Relaxed structures: In0.4375Ga0.5625As/In0.4375Al0.5625As on GaAs(001)

Each layer is strained to the substrate's lattice, and an alloy is one quasirandom cell.

A superlattice of the two layers (Al14As48Ga14In20), relaxed in r2SCAN:
96
Lattice="7.9917 0 0 0 7.9917 0 0 0 36.1837" pbc="T T T"
Ga 4.03 4.028 0.784
In 7.959 4.035 0.76
Ga 4.032 7.957 0.824
In 7.96 7.952 0.759
As 2.094 4.08 2.236
As 5.896 4.01 2.344
As 2.076 7.905 2.268
As 5.919 7.98 2.377
In 2.035 2.011 3.791
Ga 5.94 2.014 3.775
Ga 2.048 5.977 3.752
Ga 5.951 5.981 3.782
As 0.007 5.915 5.123
As 7.876 2.091 5.239
As 3.995 5.992 5.25
As 4.1 1.992 5.363
Ga 4.022 4.028 6.714
Ga 7.948 4.042 6.698
Ga 4.036 7.953 6.722
In 7.957 7.962 6.727
As 1.997 3.999 8.065
As 2.109 0.004 8.17
As 5.975 4.102 8.186
As 5.886 7.892 8.289
In 2.072 2.032 9.765
In 5.941 2.028 9.772
In 2.057 5.967 9.763
Ga 5.937 5.971 9.765
As 7.888 5.984 11.186
As 0.013 2.003 11.306
As 4.102 5.969 11.389
As 4.005 2.015 11.513
Ga 4.036 4.029 12.889
In 7.956 4.033 12.888
In 7.957 7.95 12.867
Ga 4.036 7.953 12.855
As 2.109 7.879 14.329
As 5.885 0.003 14.444
As 2.106 4.105 14.351
As 5.887 3.99 14.467
In 2.069 1.99 15.849
Ga 5.905 1.99 15.888
Ga 2.082 5.999 15.868
Ga 5.928 5.999 15.859
As 7.99 5.998 17.152
As 7.897 1.994 17.26
As 4.019 6.003 17.403
As 4.075 1.985 17.512
In 7.952 4.032 18.848
Al 4.027 4.023 18.86
Al 4.029 7.96 18.901
In 7.954 7.956 18.852
As 2.096 4.087 20.32
As 5.882 4.008 20.433
As 2.081 7.899 20.355
As 5.905 7.979 20.468
Al 2.039 5.977 21.846
In 2.042 2.011 21.879
Al 5.949 2.013 21.857
Al 5.951 5.979 21.871
As 0.004 5.896 23.213
As 7.877 2.094 23.328
As 3.99 5.993 23.341
As 4.115 1.995 23.456
Al 4.022 4.027 24.809
Al 7.955 4.031 24.8
Al 4.026 7.958 24.811
In 7.952 7.957 24.814
As 1.999 3.999 26.161
As 2.104 0.002 26.263
As 5.98 4.11 26.275
As 5.874 7.883 26.378
In 2.06 2.029 27.861
In 5.941 2.026 27.856
In 2.055 5.967 27.866
Al 5.945 5.97 27.861
As 7.887 5.985 29.291
As 0.004 2.005 29.407
As 4.114 5.971 29.484
As 4.001 2.013 29.6
Al 4.029 7.957 30.94
Al 4.028 4.024 30.973
In 7.951 4.032 30.996
In 7.954 7.953 30.976
As 2.115 7.875 32.428
As 5.867 0.004 32.544
As 2.111 4.112 32.45
As 5.867 3.989 32.567
In 2.074 1.992 33.952
Al 5.916 1.99 33.985
Al 2.077 6.001 33.973
Al 5.93 5.999 33.957
As 7.989 5.996 35.241
As 7.9 1.994 35.358
As 4.02 6.004 35.5
As 4.087 1.987 35.612
